Relaxed surfaces of LaSb (Fm-3m)

Miller indices refer to the conventional cell with roughly a = 6.5 Å. A slab's termination, or an adsorbate's site, needn't be the most stable one. Unless it was free, the lattice is the bulk crystal's, which may come from another functional.

A (100) slab (5 La and 5 Sb atoms), relaxed in r2SCAN+rVV10:
10
Lattice="4.6187 0 0 0 4.6187 0 0 0 28.7036" pbc="T T F"
Sb 2.309 2.309 7.789
La 0 0 7.912
Sb 0 0 11.095
La 2.309 2.309 11.076
La 0 0 14.352
Sb 2.309 2.309 14.352
Sb 0 0 17.609
La 2.309 2.309 17.627
La 0 0 20.792
Sb 2.309 2.309 20.915
